Relaxed structures from a DFT study of these cases:
- an O vacancy with added F near the interface of amorphous SiO2 on amorphous InGaZnO4
- an O vacancy near the interface of amorphous SiO2 on amorphous InGaZnO4

They can include metastable forms and reference structures, such as a clean host or a free molecule. Learned potentials proposed many of the starting structures, and made any amorphous part.

A periodic cell (FGa20In20O149Si35Zn20, charge +1), relaxed in r2SCAN:
245
Lattice="11 0 0 0 11 0 0 0 26.3236" pbc="T T T"
Si 9.333 10.072 0.116
O 4.75 10.272 0.108
O 7.639 9.95 0.191
O 6.737 1.876 0.405
O 9.781 0.537 0.478
O 1.555 7.458 0.515
Zn 8.857 2.137 0.57
O 4.657 3.729 0.576
Zn 0.447 5.77 0.59
Ga 6.298 0.142 0.739
O 2.163 2.493 0.735
O 2.094 10.408 0.828
In 5.404 5.784 0.908
O 9.537 6.02 0.978
O 6.603 7.485 1.163
O 10.013 9.023 1.185
In 8.604 7.571 1.853
Ga 0.937 8.704 1.887
Zn 3.019 3.858 1.968
In 1.914 0.991 2.204
O 9.08 3.217 2.157
O 1.078 4.708 2.197
O 6.092 10.78 2.514
O 4.317 5.391 2.675
Zn 4.656 9.358 2.663
O 2.763 8.436 2.812
Ga 10.718 3.573 2.859
O 0.014 7.449 3.076
O 6.024 2.815 3.16
O 0.755 10.206 3.171
O 3.546 10.916 3.328
O 0.475 1.984 3.361
Zn 7.878 2.438 3.394
O 3.162 2.519 3.449
Zn 3.709 6.979 3.737
O 8.172 8.519 3.658
Ga 5.565 4.483 3.772
O 7.021 5.612 3.883
Zn 0.834 5.872 3.889
Zn 7.455 10.276 3.861
In 5.063 1.187 4.024
Ga 2.299 9.804 4.129
O 8.588 0.828 4.232
O 5.167 8.232 4.269
O 10.382 4.486 4.497
In 10.669 0.55 4.675
In 9.977 8.134 4.747
Zn 6.856 7.382 4.834
O 2.451 6.126 4.944
Ga 2.562 2.186 5.17
In 8.416 4.901 5.314
O 6.258 10.905 5.321
O 1.76 0.531 5.422
O 4.773 4.553 5.435
O 7.272 3.153 5.578
O 2.693 8.998 5.695
O 8.619 6.909 5.843
O 10.412 9.805 5.802
O 4.267 1.861 5.927
Zn 5.096 9.335 5.969
O 0.226 6.962 6.061
In 7.945 1.275 6.332
O 10.112 1.792 6.33
O 1.862 3.545 6.258
Zn 10.874 3.586 6.314
Ga 3.173 4.938 6.291
Ga 1.959 7.473 6.435
Ga 5.641 3.486 6.728
O 6.236 7.92 6.929
O 9.43 4.686 7.248
In 2.088 10.472 7.266
O 3.184 6.423 7.415
Ga 10.031 6.496 7.433
F 8.112 10.375 7.436
O 6.16 1.797 7.617
O 4.278 10.134 7.58
Ga 4.524 0.961 7.69
O 6.538 4.895 7.674
Zn 10.452 9.422 7.7
O 3.987 3.902 7.893
O 1.474 8.561 8.047
Ga 7.557 8.602 7.975
Zn 5.335 6.567 8.133
O 2.767 1.26 8.238
O 9.268 8.009 8.271
Zn 10.379 1.575 8.354
O 8.492 2.153 8.427
Ga 2.405 3.03 8.497
O 0.364 10.923 8.476
Ga 7.948 4.006 8.585
O 0.412 6.047 8.69
O 0.557 3.185 8.779
Ga 6.821 1.472 9.44
In 2.237 6.999 9.379
O 4.327 7.666 9.476
O 6.917 9.127 9.605
O 5.046 0.703 9.704
Ga 10.764 4.631 9.665
In 4.807 9.612 9.803
O 6.658 3.288 9.927
Zn 4.899 4.189 9.863
O 8.929 4.939 9.873
Zn 0.957 9.791 10.125
O 3.183 3.078 10.266
O 6.189 6.002 10.464
O 3.402 5.623 10.568
O 2.855 10.155 10.765
O 7.663 0.699 10.876
O 10.294 10.427 10.866
In 3.174 1.169 11.004
O 1.343 8.053 11.05
In 8.374 9.663 11.002
Ga 7.879 5.833 11.197
O 0.504 5.008 11.317
Ga 4.734 6.744 11.32
O 9.748 2.579 11.412
Zn 2.34 4.299 11.524
O 8.902 7.312 11.645
Ga 10.562 0.977 11.869
In 7.721 2.644 11.858
O 1.276 1.65 11.955
O 4.769 8.534 12.018
O 5.677 2.515 12.338
In 0.118 6.943 12.333
Zn 10.522 3.901 12.627
O 7.617 4.645 12.592
In 2.696 8.96 12.751
O 7.581 9.496 12.908
O 3.583 1.119 13.083
O 4.536 5.74 13.068
O 9.898 0.098 13.418
O 2.169 6.902 13.37
Si 5.091 1.554 13.546
O 2.416 4.206 13.455
Ga 5.747 9.21 13.543
Zn 8.484 7.863 13.563
O 5.913 0.152 13.662
O 10.219 5.555 13.653
O 10.373 8.429 13.653
O 1.341 10.189 13.728
Zn 7.885 0.211 13.867
In 5.94 4.251 13.89
Si 3.088 5.654 13.895
In 1.887 2.084 13.995
O 8.192 2.124 14.033
O 10.829 2.711 14.121
Si 10.809 9.916 14.128
O 6.587 7.722 14.374
O 4.062 9.223 14.506
O 5.085 2.565 14.778
Si 9.452 2.579 14.982
Si 9.743 5.494 15.2
O 8.622 6.681 15.405
O 9.085 4.061 15.538
O 3.398 5.671 15.481
O 6.347 5.292 15.551
Si 6.963 6.738 15.623
O 10.35 10.041 15.694
O 2.08 2.062 15.972
O 0.017 5.737 16.142
Si 4.03 9.71 16.077
O 9.723 1.571 16.212
O 5.372 10.59 16.266
O 7.882 10.8 16.422
O 2.724 10.557 16.468
Si 9.494 0.029 16.645
Si 3.57 5.131 17.011
O 6.609 7.438 17.028
Si 2.447 1.033 17.129
O 4.379 3.757 17.058
O 4.174 8.482 17.102
Si 6.497 0.196 17.233
O 6.294 1.793 17.378
O 2.071 4.955 17.62
Si 0.563 5.533 17.64
Si 4.949 2.542 17.929
Si 5.224 7.523 17.874
O 3.77 1.433 17.997
O 4.427 6.129 17.963
O 1.241 0.943 18.201
O 9.895 10.777 18.176
O 0.566 7.013 18.301
O 10.569 4.564 18.482
O 6.468 10.538 18.713
Si 10.899 0.723 19.043
O 10.053 2.084 19.283
O 5.714 8.091 19.319
O 5.356 3.103 19.402
O 2.604 8.117 19.62
Si 1.159 7.391 19.741
Si 10.33 3.593 19.754
Si 5.864 9.616 19.895
O 4.342 9.985 20.335
O 3.123 4.006 20.418
O 0.263 0.042 20.453
O 0.167 8.405 20.517
O 1.351 6.035 20.591
O 0.653 3.521 20.667
Si 4.705 3.861 20.655
O 9.114 4.14 20.704
O 5.252 5.378 20.857
Si 3.333 8.848 20.878
Si 1.779 4.569 21.086
O 6.729 9.768 21.246
Si 0.605 9.743 21.334
O 2.178 9.609 21.716
O 4.058 7.683 21.765
O 4.972 3.025 22.015
Si 5.012 6.414 22.074
Si 8.831 3.966 22.286
O 6.485 6.952 22.434
O 7.55 3.029 22.54
O 1.933 4.675 22.688
O 10.819 9.839 22.722
Si 6.741 10.361 22.774
O 6.067 0.831 22.85
O 8.905 8.034 22.868
Si 6.111 2.428 22.984
O 10.175 3.42 22.999
O 8.545 5.4 23.066
O 8.317 10.596 23.12
Si 7.854 6.88 23.241
O 4.375 5.562 23.331
Si 9.435 9.478 23.42
O 6.059 9.375 23.84
Si 2.928 5.04 23.889
O 5.778 2.87 24.516
Si 10.586 3.415 24.57
O 2.351 6.328 24.71
O 0.752 2.326 24.822
O 2.98 3.685 24.8
O 7.571 6.925 24.852
O 9.715 9.428 25.005
O 2.837 9.07 25.088
O 3.006 0.903 25.154
O 10.916 4.9 25.185
O 9.141 3.142 25.305
Si 2.259 2.354 25.436
In 8.713 5.243 25.607
In 6.168 8.447 25.627
Si 2.75 7.549 25.697
Si 3.153 10.452 25.915
Si 5.957 3.193 26.086
O 4.305 7.251 26.169
O 6.889 4.533 26.316

A periodic cell (FGa20In20O149Si35Zn20, charge +3), relaxed in r2SCAN:
245
Lattice="11 0 0 0 11 0 0 0 26.3236" pbc="T T T"
Si 9.327 10.072 0.108
O 7.638 9.949 0.186
O 4.733 10.25 0.163
O 6.748 1.874 0.421
O 9.771 0.533 0.527
O 1.562 7.447 0.517
Zn 8.858 2.14 0.578
O 4.67 3.722 0.592
Zn 0.455 5.772 0.578
Ga 6.298 0.138 0.739
O 2.169 2.483 0.748
O 2.067 10.379 0.839
In 5.412 5.779 0.901
O 9.54 6.007 0.98
O 6.598 7.489 1.172
O 10.015 9.021 1.172
In 8.599 7.57 1.84
Ga 0.952 8.723 1.86
Zn 3.04 3.851 1.961
In 1.914 0.986 2.206
O 9.101 3.213 2.166
O 1.093 4.713 2.192
O 6.1 10.797 2.523
Zn 4.658 9.369 2.627
O 4.328 5.397 2.679
O 2.776 8.438 2.81
Ga 10.742 3.584 2.864
O 0.032 7.466 3.069
O 6.038 2.829 3.184
O 0.758 10.211 3.187
O 3.544 10.921 3.335
O 0.49 1.995 3.376
Zn 7.883 2.444 3.387
O 3.179 2.527 3.462
Zn 3.728 6.985 3.728
O 8.181 8.529 3.652
Ga 5.572 4.501 3.778
O 7.035 5.624 3.891
Zn 0.863 5.893 3.853
Zn 7.465 10.286 3.852
In 5.061 1.197 4.018
Ga 2.308 9.788 4.121
O 8.593 0.845 4.236
O 5.175 8.253 4.266
O 10.401 4.502 4.503
In 10.679 0.558 4.678
In 9.99 8.146 4.733
Zn 6.867 7.398 4.821
O 2.455 6.146 4.947
Ga 2.569 2.196 5.176
In 8.434 4.912 5.309
O 6.277 10.924 5.324
O 4.786 4.574 5.447
O 1.754 0.556 5.454
O 7.283 3.173 5.612
O 2.691 9.018 5.708
O 8.632 6.921 5.849
O 10.369 9.827 5.8
O 4.275 1.868 5.944
Zn 5.106 9.348 5.957
O 0.23 7.006 6.081
In 7.934 1.275 6.327
O 10.103 1.811 6.34
O 1.875 3.55 6.284
Zn 10.884 3.609 6.306
Ga 3.178 4.952 6.283
Ga 1.966 7.487 6.431
Ga 5.651 3.498 6.733
O 6.243 7.933 6.921
O 9.434 4.7 7.265
In 2.107 10.49 7.273
O 3.189 6.439 7.415
Ga 10.026 6.521 7.432
F 8.102 10.402 7.477
O 6.177 1.807 7.641
O 4.3 10.142 7.578
Ga 4.546 0.969 7.689
O 6.524 4.894 7.727
Zn 10.434 9.456 7.682
O 3.999 3.919 7.899
Ga 7.559 8.612 7.974
Zn 5.313 6.579 8.087
O 1.484 8.6 8.086
O 2.796 1.259 8.298
Zn 10.389 1.603 8.339
O 9.272 8.034 8.287
O 8.509 2.158 8.457
Ga 2.42 3.047 8.489
O 0.361 10.95 8.48
Ga 7.961 4.013 8.591
O 0.409 6.071 8.696
O 0.573 3.195 8.79
In 2.24 7.002 9.374
Ga 6.847 1.458 9.456
O 4.343 7.653 9.476
O 6.922 9.112 9.618
O 5.085 0.686 9.731
Ga 10.769 4.646 9.653
Zn 4.933 4.211 9.83
In 4.816 9.6 9.792
O 8.933 4.934 9.898
O 6.683 3.265 9.968
Zn 0.964 9.744 10.071
O 3.214 3.091 10.268
O 6.172 5.959 10.502
O 3.376 5.642 10.572
O 2.85 10.133 10.735
O 10.306 10.381 10.84
O 7.703 0.688 10.918
In 3.159 1.153 10.924
In 8.396 9.584 11.007
O 1.339 8.05 11.062
Ga 7.875 5.837 11.201
O 0.499 4.996 11.32
Ga 4.721 6.742 11.319
O 9.785 2.563 11.415
Zn 2.349 4.297 11.511
O 8.879 7.329 11.658
Ga 10.575 0.937 11.834
O 1.281 1.622 11.925
In 7.765 2.67 11.862
O 4.762 8.526 12.026
In 0.136 6.928 12.349
O 5.723 2.527 12.398
Zn 10.566 3.883 12.634
O 7.642 4.654 12.611
In 2.689 8.96 12.742
O 7.574 9.48 12.931
O 3.596 1.087 13.019
O 4.518 5.723 13.065
O 9.881 0.07 13.379
O 2.393 4.189 13.444
O 2.162 6.894 13.377
Si 5.078 1.516 13.534
Zn 8.484 7.851 13.598
Ga 5.726 9.181 13.56
O 5.919 0.136 13.68
O 10.236 5.532 13.652
O 10.368 8.417 13.65
O 1.327 10.199 13.717
Zn 7.892 0.206 13.834
In 1.895 2.048 13.949
In 5.935 4.277 13.857
Si 3.07 5.635 13.9
O 8.192 2.106 14.031
O 10.831 2.68 14.115
Si 10.799 9.907 14.125
O 6.583 7.681 14.36
O 4.051 9.216 14.511
O 5.024 2.58 14.737
Si 9.452 2.562 14.987
Si 9.755 5.475 15.203
O 8.623 6.662 15.384
O 9.084 4.045 15.525
O 6.355 5.258 15.545
O 3.4 5.641 15.478
Si 6.966 6.709 15.629
O 10.33 10.038 15.679
O 2.159 2.035 15.923
O 0.019 5.719 16.148
Si 4.023 9.686 16.094
O 9.722 1.555 16.209
O 5.361 10.576 16.268
O 7.872 10.789 16.421
O 2.713 10.531 16.486
Si 9.481 0.015 16.651
O 4.401 3.738 17.044
Si 3.564 5.104 17.012
O 6.602 7.407 17.024
Si 2.452 1.016 17.126
O 4.174 8.45 17.101
Si 6.49 0.177 17.241
O 6.281 1.776 17.369
O 2.068 4.911 17.61
Si 0.565 5.511 17.653
Si 4.952 2.532 17.948
Si 5.22 7.496 17.887
O 3.76 1.431 18
O 4.423 6.101 17.963
O 1.202 0.992 18.138
O 9.895 10.765 18.176
O 0.585 6.991 18.303
O 10.564 4.545 18.485
O 6.462 10.521 18.716
Si 10.892 0.729 19.034
O 10.034 2.075 19.292
O 5.721 8.072 19.319
O 5.352 3.098 19.412
O 2.612 8.084 19.637
Si 10.324 3.584 19.768
Si 1.157 7.374 19.753
Si 5.859 9.597 19.902
O 4.336 9.964 20.329
O 0.326 0.042 20.415
O 3.121 4.019 20.411
O 0.166 8.407 20.505
O 1.322 6.021 20.612
O 0.653 3.501 20.67
Si 4.7 3.865 20.665
O 9.113 4.14 20.716
O 5.262 5.376 20.865
Si 3.334 8.827 20.891
Si 1.773 4.556 21.095
Si 0.615 9.742 21.319
O 6.721 9.75 21.254
O 2.178 9.587 21.728
O 4.069 7.676 21.783
O 4.958 3.027 22.024
Si 5.022 6.406 22.088
Si 8.827 3.963 22.297
O 6.494 6.946 22.452
O 7.539 3.037 22.554
O 1.94 4.646 22.697
O 10.8 9.875 22.687
O 6.053 0.83 22.834
Si 6.725 10.361 22.775
O 8.916 8.038 22.878
Si 6.101 2.424 22.985
O 10.169 3.401 23.006
O 8.557 5.396 23.094
O 8.298 10.597 23.128
Si 7.867 6.883 23.25
O 4.383 5.55 23.343
Si 9.434 9.494 23.407
Si 2.937 5.02 23.893
O 6.036 9.388 23.852
O 5.773 2.847 24.526
Si 10.598 3.397 24.567
O 2.349 6.302 24.719
O 0.761 2.313 24.832
O 2.992 3.669 24.814
O 7.586 6.937 24.864
O 9.736 9.47 24.993
O 2.84 9.055 25.094
O 3.01 0.883 25.181
O 10.912 4.89 25.182
O 9.161 3.13 25.326
Si 2.269 2.34 25.445
In 8.716 5.242 25.591
In 6.161 8.436 25.622
Si 2.754 7.53 25.692
Si 3.144 10.43 25.931
Si 5.964 3.185 26.088
O 4.31 7.238 26.165
O 6.898 4.525 26.312

A periodic cell (FGa20In20O149Si35Zn20, net moment 1 μB), relaxed in r2SCAN:
245
Lattice="11 0 0 0 11 0 0 0 26.3236" pbc="T T T"
Si 9.332 10.063 0.11
O 4.764 10.29 0.075
O 7.639 9.963 0.175
O 9.794 0.534 0.43
O 6.747 1.883 0.394
O 1.555 7.468 0.506
Zn 8.867 2.13 0.569
O 4.658 3.728 0.569
Zn 0.462 5.77 0.587
Ga 6.301 0.151 0.737
O 2.163 2.502 0.726
O 2.113 10.428 0.816
In 5.408 5.79 0.923
O 9.556 6.017 0.98
O 6.63 7.477 1.155
O 10.007 9.024 1.188
In 8.624 7.552 1.891
Ga 0.928 8.697 1.903
Zn 3.015 3.866 1.974
O 9.079 3.223 2.142
In 1.92 0.997 2.202
O 1.082 4.715 2.192
O 6.092 10.785 2.506
O 4.306 5.391 2.675
Zn 4.655 9.361 2.672
O 2.736 8.438 2.815
Ga 10.716 3.581 2.851
O 10.986 7.447 3.079
O 6.022 2.829 3.15
O 0.751 10.215 3.16
O 0.469 1.988 3.345
O 3.547 10.916 3.326
O 3.161 2.52 3.444
Zn 7.878 2.45 3.394
Zn 3.697 6.984 3.735
O 8.167 8.522 3.678
Ga 5.566 4.494 3.775
O 7.023 5.626 3.877
Zn 0.825 5.877 3.895
Zn 7.451 10.282 3.861
In 5.064 1.197 4.02
Ga 2.291 9.815 4.133
O 8.588 0.834 4.222
O 5.154 8.233 4.258
O 10.381 4.492 4.49
In 10.666 0.556 4.669
Zn 6.845 7.388 4.842
In 9.97 8.139 4.771
O 2.444 6.132 4.946
Ga 2.562 2.193 5.169
In 8.415 4.908 5.316
O 6.252 10.911 5.318
O 1.762 0.537 5.413
O 4.774 4.565 5.438
O 7.268 3.158 5.578
O 2.692 9.004 5.698
O 10.455 9.809 5.809
O 4.266 1.871 5.928
O 8.616 6.913 5.872
Zn 5.086 9.345 5.959
O 0.226 6.959 6.075
In 7.942 1.275 6.327
O 10.112 1.797 6.327
O 1.859 3.549 6.257
Zn 10.872 3.591 6.305
Ga 3.167 4.941 6.288
Ga 1.957 7.482 6.44
Ga 5.641 3.488 6.729
O 6.222 7.92 6.907
O 9.432 4.683 7.259
In 2.077 10.479 7.263
O 3.189 6.428 7.415
Ga 10.03 6.497 7.448
F 8.124 10.359 7.418
O 6.16 1.795 7.621
O 4.275 10.136 7.582
Ga 4.523 0.965 7.687
O 6.534 4.893 7.687
Zn 10.438 9.432 7.708
O 3.986 3.908 7.898
Ga 7.554 8.585 7.954
Zn 5.304 6.569 8.089
O 1.481 8.565 8.065
O 2.769 1.262 8.246
Zn 10.382 1.582 8.348
O 9.267 8.01 8.296
O 8.493 2.147 8.432
Ga 2.41 3.033 8.51
O 0.362 10.928 8.483
Ga 7.954 4.004 8.583
O 0.412 6.048 8.707
O 0.563 3.18 8.796
Ga 6.826 1.464 9.44
In 2.242 6.994 9.386
O 4.337 7.654 9.481
O 6.91 9.122 9.584
O 5.052 0.703 9.713
Ga 10.77 4.625 9.673
In 4.804 9.609 9.78
O 6.666 3.281 9.936
Zn 4.912 4.201 9.852
O 8.933 4.921 9.891
Zn 0.971 9.776 10.109
O 3.198 3.077 10.277
O 6.197 5.982 10.499
O 3.402 5.625 10.585
O 2.863 10.148 10.772
O 7.674 0.693 10.883
O 10.31 10.4 10.879
In 3.191 1.162 11.003
In 8.383 9.645 10.961
O 1.352 8.047 11.066
Ga 7.889 5.822 11.21
O 0.51 4.997 11.33
Ga 4.74 6.743 11.32
O 9.763 2.564 11.426
Zn 2.348 4.292 11.531
O 8.92 7.297 11.653
In 7.732 2.653 11.843
Ga 10.577 0.958 11.859
O 1.289 1.636 11.965
O 4.771 8.523 12.03
In 0.12 6.933 12.335
O 5.695 2.51 12.356
Zn 10.535 3.886 12.636
O 7.636 4.638 12.613
In 2.699 8.95 12.743
O 7.58 9.487 12.872
O 3.598 1.115 13.091
O 4.542 5.735 13.087
O 9.919 0.092 13.425
O 2.169 6.894 13.388
O 2.423 4.196 13.468
Ga 5.755 9.207 13.537
Si 5.105 1.549 13.558
Zn 8.491 7.87 13.555
O 5.926 0.145 13.676
O 10.226 5.542 13.661
O 10.379 8.419 13.669
Zn 7.904 0.214 13.776
O 1.355 10.174 13.752
In 5.946 4.245 13.889
Si 3.092 5.647 13.905
In 1.897 2.072 13.995
O 8.204 2.114 14.033
O 10.842 2.706 14.141
Si 10.82 9.905 14.137
O 6.616 7.74 14.393
O 4.074 9.218 14.513
O 5.097 2.558 14.793
Si 9.458 2.566 14.987
Si 9.748 5.479 15.205
O 8.635 6.666 15.425
O 9.089 4.046 15.55
O 6.346 5.298 15.55
O 3.397 5.668 15.495
Si 6.979 6.735 15.63
O 10.357 10.031 15.704
O 2.093 2.051 15.977
O 0.029 5.717 16.143
Si 4.042 9.704 16.08
O 9.723 1.56 16.222
O 5.377 10.592 16.28
O 2.734 10.545 16.484
O 7.891 10.778 16.463
Si 9.499 0.016 16.653
Si 3.577 5.128 17.018
O 6.623 7.426 17.042
Si 2.462 1.025 17.133
O 4.387 3.755 17.067
O 4.188 8.475 17.106
Si 6.505 0.192 17.244
O 6.309 1.792 17.385
O 2.081 4.952 17.638
Si 0.571 5.525 17.641
Si 4.961 2.538 17.931
Si 5.235 7.517 17.879
O 3.784 1.428 18.001
O 4.435 6.125 17.974
O 1.262 0.941 18.214
O 9.919 10.764 18.183
O 0.565 7.009 18.297
O 10.577 4.557 18.485
O 6.46 10.544 18.729
Si 10.916 0.715 19.047
O 10.067 2.074 19.285
O 5.719 8.089 19.326
O 5.366 3.096 19.406
O 2.604 8.118 19.617
Si 1.16 7.388 19.736
Si 10.338 3.585 19.755
Si 5.864 9.613 19.903
O 4.343 9.979 20.346
O 3.128 4.001 20.417
O 0.277 0.038 20.46
O 0.169 8.401 20.515
O 1.356 6.032 20.581
O 0.66 3.518 20.67
Si 4.711 3.852 20.657
O 9.116 4.125 20.695
O 5.26 5.368 20.858
Si 3.334 8.838 20.88
Si 1.786 4.569 21.085
O 6.734 9.767 21.249
Si 0.609 9.735 21.339
O 2.18 9.593 21.723
O 4.057 7.668 21.759
O 4.973 3.012 22.013
Si 5.02 6.407 22.074
Si 8.832 3.961 22.28
O 6.49 6.951 22.422
O 7.55 3.022 22.529
O 1.941 4.688 22.683
O 10.822 9.831 22.725
O 8.908 8.03 22.848
Si 6.749 10.355 22.78
O 6.074 0.824 22.856
Si 6.114 2.423 22.987
O 10.175 3.415 22.992
O 8.547 5.398 23.038
O 8.326 10.592 23.119
Si 7.86 6.875 23.232
O 4.385 5.557 23.33
Si 9.436 9.466 23.421
O 6.071 9.359 23.834
Si 2.932 5.051 23.891
O 5.782 2.873 24.511
Si 10.588 3.422 24.565
O 2.361 6.346 24.698
O 0.758 2.335 24.807
O 2.981 3.695 24.794
O 7.583 6.92 24.839
O 9.71 9.397 25.003
O 3.012 0.916 25.132
O 2.844 9.081 25.079
O 10.922 4.909 25.168
O 9.147 3.148 25.303
Si 2.262 2.362 25.432
In 8.717 5.247 25.623
In 6.181 8.448 25.638
Si 2.755 7.563 25.697
Si 3.164 10.468 25.903
Si 5.96 3.198 26.085
O 4.308 7.26 26.172
O 6.887 4.54 26.305

A periodic cell (FGa20In20O149Si35Zn20, charge +1), relaxed in r2SCAN:
245
Lattice="11 0 0 0 11 0 0 0 26.3236" pbc="T T T"
O 6.889 4.527 -0.002
Si 9.334 10.067 0.118
O 4.754 10.269 0.101
O 7.64 9.945 0.196
O 6.737 1.87 0.412
O 9.784 0.532 0.478
O 1.556 7.454 0.519
Zn 8.859 2.132 0.565
O 4.657 3.723 0.579
Zn 0.446 5.767 0.589
Ga 6.298 0.134 0.745
O 2.163 2.487 0.737
O 2.101 10.403 0.832
In 5.403 5.778 0.913
O 9.536 6.019 0.978
O 6.598 7.482 1.165
O 10.014 9.019 1.188
In 8.599 7.569 1.849
Ga 0.938 8.699 1.89
Zn 3.017 3.852 1.971
O 9.08 3.218 2.15
In 1.915 0.985 2.209
O 1.076 4.702 2.194
O 6.088 10.767 2.519
O 4.315 5.383 2.679
Zn 4.656 9.346 2.682
O 2.769 8.429 2.819
Ga 10.717 3.567 2.858
O 0.016 7.444 3.079
O 6.017 2.804 3.166
O 0.756 10.199 3.171
O 3.545 10.908 3.341
O 0.469 1.976 3.357
Zn 7.874 2.434 3.375
O 3.155 2.514 3.452
Zn 3.706 6.969 3.749
O 8.166 8.511 3.655
Ga 5.56 4.473 3.78
O 7.018 5.6 3.883
Zn 0.834 5.865 3.883
Zn 7.457 10.269 3.866
In 5.065 1.173 4.034
Ga 2.295 9.795 4.137
O 8.581 0.831 4.223
O 5.165 8.219 4.295
O 10.384 4.478 4.5
In 10.661 0.547 4.675
In 9.967 8.126 4.745
Zn 6.854 7.369 4.842
O 2.443 6.115 4.943
Ga 2.56 2.176 5.174
In 8.418 4.894 5.313
O 6.265 10.892 5.334
O 1.748 0.526 5.425
O 4.767 4.548 5.443
O 7.262 3.156 5.585
O 2.672 8.986 5.705
O 8.605 6.903 5.841
O 10.388 9.803 5.796
O 4.262 1.845 5.926
Zn 5.103 9.309 5.996
O 0.204 6.962 6.067
In 7.935 1.277 6.325
O 10.097 1.793 6.328
O 1.867 3.529 6.282
Zn 10.872 3.583 6.324
Ga 3.171 4.943 6.302
Ga 1.931 7.464 6.445
Ga 5.644 3.495 6.738
O 6.248 7.915 6.976
O 9.428 4.685 7.251
In 2.085 10.466 7.268
O 3.088 6.394 7.439
Ga 10.02 6.495 7.445
F 8.127 10.403 7.456
O 6.157 1.798 7.621
O 4.279 10.129 7.585
Ga 4.523 0.958 7.686
O 6.562 4.894 7.681
Zn 10.459 9.421 7.693
O 3.997 3.881 7.895
Ga 7.57 8.64 7.982
O 1.458 8.571 8.068
O 2.764 1.248 8.233
Zn 5.531 6.561 8.316
O 9.267 8.018 8.275
Zn 10.364 1.568 8.354
O 8.484 2.155 8.441
Ga 2.384 3.017 8.462
O 0.357 10.929 8.473
Ga 7.957 3.999 8.591
O 0.388 6.058 8.713
O 0.54 3.184 8.766
Ga 6.809 1.478 9.448
In 2.245 6.978 9.377
O 4.321 7.664 9.481
O 6.916 9.154 9.611
O 5.038 0.708 9.71
Ga 10.767 4.625 9.672
Zn 4.848 4.127 9.842
In 4.799 9.613 9.802
O 6.634 3.302 9.93
O 8.932 4.927 9.885
Zn 0.953 9.764 10.108
O 3.137 3.06 10.248
O 6.241 6.103 10.41
O 3.451 5.589 10.56
O 2.849 10.146 10.764
O 7.663 0.715 10.885
O 10.302 10.422 10.869
In 3.152 1.159 10.998
O 1.358 8.035 11.05
In 8.376 9.678 11.007
Ga 7.9 5.855 11.191
O 0.518 5.003 11.319
Ga 4.751 6.743 11.318
O 9.753 2.583 11.419
Zn 2.35 4.294 11.524
O 8.927 7.324 11.648
Ga 10.562 0.975 11.869
In 7.724 2.665 11.857
O 1.272 1.651 11.967
O 4.774 8.534 12.02
O 5.682 2.524 12.343
In 0.123 6.942 12.334
Zn 10.547 3.894 12.632
O 7.592 4.669 12.574
In 2.7 8.958 12.749
O 7.586 9.5 12.912
O 3.586 1.121 13.073
O 4.549 5.746 13.063
O 9.9 0.098 13.421
O 2.177 6.899 13.371
Si 5.092 1.556 13.542
O 2.431 4.203 13.454
Ga 5.751 9.212 13.544
O 10.22 5.552 13.65
Zn 8.494 7.872 13.568
O 5.915 0.155 13.661
O 10.385 8.429 13.662
O 1.347 10.192 13.729
Zn 7.887 0.221 13.865
In 5.939 4.249 13.896
Si 3.1 5.654 13.893
In 1.894 2.077 14
O 8.197 2.135 14.03
O 10.838 2.713 14.133
Si 10.816 9.918 14.131
O 6.593 7.724 14.373
O 4.066 9.223 14.506
O 5.081 2.562 14.779
Si 9.456 2.584 14.986
Si 9.748 5.496 15.2
O 8.629 6.684 15.404
O 9.087 4.065 15.54
O 3.414 5.667 15.478
O 6.356 5.293 15.552
Si 6.969 6.74 15.622
O 10.359 10.047 15.697
O 2.083 2.061 15.978
O 0.024 5.738 16.14
Si 4.034 9.709 16.078
O 9.72 1.574 16.215
O 5.376 10.589 16.266
O 7.886 10.798 16.423
O 2.728 10.556 16.471
Si 9.497 0.03 16.646
Si 3.578 5.129 17.009
O 6.614 7.439 17.028
Si 2.451 1.031 17.134
O 4.386 3.755 17.06
O 4.178 8.48 17.102
Si 6.501 0.194 17.234
O 6.298 1.791 17.38
O 2.077 4.955 17.615
Si 0.569 5.532 17.638
Si 4.953 2.54 17.933
Si 5.229 7.522 17.874
O 3.774 1.431 18.001
O 4.434 6.128 17.962
O 1.245 0.939 18.206
O 9.897 10.777 18.178
O 0.571 7.011 18.301
O 10.575 4.563 18.481
O 6.471 10.535 18.714
Si 10.901 0.722 19.047
O 10.056 2.083 19.283
O 5.718 8.089 19.319
O 5.361 3.1 19.407
O 2.609 8.116 19.621
Si 1.164 7.389 19.741
Si 10.333 3.594 19.754
Si 5.868 9.614 19.896
O 4.347 9.983 20.337
O 3.125 3.999 20.419
O 0.261 0.04 20.456
O 0.171 8.402 20.517
O 1.358 6.033 20.59
O 0.655 3.52 20.668
Si 4.707 3.857 20.659
O 9.116 4.14 20.703
O 5.251 5.375 20.859
Si 3.336 8.846 20.879
Si 1.782 4.566 21.087
O 6.734 9.766 21.247
Si 0.607 9.74 21.335
O 2.181 9.609 21.716
O 4.059 7.682 21.768
O 4.974 3.022 22.019
Si 5.012 6.412 22.077
Si 8.833 3.965 22.285
O 6.486 6.948 22.435
O 7.552 3.027 22.538
O 1.935 4.673 22.688
O 10.822 9.832 22.724
Si 6.745 10.358 22.775
O 6.071 0.827 22.85
O 8.905 8.03 22.87
Si 6.114 2.424 22.986
O 10.177 3.417 22.998
O 8.545 5.397 23.067
O 8.321 10.593 23.122
Si 7.854 6.877 23.244
O 4.376 5.56 23.335
Si 9.437 9.473 23.423
O 6.063 9.37 23.84
Si 2.928 5.037 23.892
O 5.784 2.864 24.519
Si 10.585 3.412 24.569
O 2.349 6.324 24.713
O 0.751 2.324 24.823
O 2.98 3.681 24.802
O 7.569 6.921 24.854
O 9.716 9.422 25.007
O 2.838 9.065 25.089
O 3.005 0.899 25.153
O 10.913 4.897 25.185
O 9.139 3.138 25.301
Si 2.258 2.35 25.438
In 8.711 5.238 25.608
In 6.163 8.443 25.628
Si 2.749 7.545 25.699
Si 3.156 10.449 25.916
Si 5.958 3.187 26.091
O 4.304 7.245 26.17
